Relaxed structures: amorphous Si52Al24Y24 oxide

A learned potential made each cell by melting and quenching, and DFT then relaxed it at 0 K.

A cell of the glass, with its volume free (Al8O62Si19Y8), relaxed in r2SCAN+rVV10:
97
Lattice="11.0187 0 0 0 11.0187 0 0 0 11.0187" pbc="T T T"
O 2.909 5.528 0.014
O 7.38 0.192 0.224
Al 5.647 0.402 0.228
O 7.029 6.743 0.342
O 10.121 10.605 0.527
Si 6.28 3.27 0.664
O 4.429 10.204 0.753
O 5.221 4.483 0.942
Si 8.73 0.391 1.064
O 1.524 0.654 1.066
O 2.323 3.199 1.18
O 9.54 7.381 1.184
O 5.522 1.902 1.293
O 9.221 1.925 1.34
Si 2.349 4.821 1.354
O 7.477 3.784 1.624
O 0.859 5.356 1.718
Si 1.891 1.892 2.047
Y 10.208 9.037 2.226
Si 8.754 3.12 2.337
O 8.566 10.583 2.451
O 3.283 5.233 2.621
O 9.707 4.37 2.749
Al 4.942 4.751 2.678
O 3.23 1.353 2.83
Y 3.699 10.112 2.855
Al 4.922 1.848 3.025
O 0.722 2.195 3.077
Si 10.993 5.325 3.063
O 1.111 9.869 3.245
O 5.312 8.752 3.432
O 5.928 5.891 3.53
O 10.788 6.909 3.495
O 5.451 0.316 3.564
O 8.185 2.39 3.663
O 5.245 3.386 3.719
O 8.84 8.542 4.023
Y 7.125 10.043 4.035
Al 5.237 7.278 4.263
O 0.727 4.658 4.362
Al 0.608 2.855 4.664
Si 9.975 7.659 4.735
Si 1.117 9.84 4.875
O 3.672 6.853 4.974
O 2.646 9.219 5.122
Si 8.596 2.134 5.225
O 10.138 2.447 5.412
Y 6.44 4.789 5.414
O 11.018 8.74 5.378
O 9.374 6.4 5.526
O 8.117 0.595 5.569
O 1.131 0.189 5.7
O 2.04 2.815 5.7
O 6.163 7.275 5.798
Y 2.392 5.078 5.915
Si 3.02 7.929 6.047
O 7.608 3.103 6.065
O 6.336 9.821 6.251
O 4.567 4.489 6.511
O 1.875 7.086 6.733
Al 1.933 1.364 6.754
Si 5.804 8.42 6.898
Al 7.25 0.126 7.033
Si 8.995 6.296 7.104
O 4.18 8.481 7.086
O 7.659 5.428 7.248
O 3.429 0.631 7.494
O 8.857 7.851 7.544
O 6.154 1.392 7.585
O 10.26 5.557 7.775
O 0.988 2.049 8.002
Si 4.297 4.414 8.13
Si 4.669 1.355 8.265
O 2.854 5.15 8.288
O 8.147 10.331 8.255
O 9.368 2.607 8.418
Y 7.506 3.462 8.354
O 6.443 8.29 8.397
O 4.21 2.866 8.581
Si 8.049 8.781 8.609
O 5.495 5.105 8.936
Si 10.869 2.563 8.982
Si 10.602 5.517 9.378
Al 2.342 6.343 9.546
O 4.863 0.492 9.643
O 0.18 4.04 9.645
O 0.668 6.639 9.707
O 3.51 7.667 9.745
Y 3.346 9.795 9.715
O 1.314 10.188 10.027
O 9.155 5.781 10.102
O 8.536 8.412 10.074
O 10.931 1.558 10.245
O 6.686 2.876 10.228
Y 5.143 6.357 10.619
Si 0.497 0.24 10.882
Si 8.556 7.049 11.004
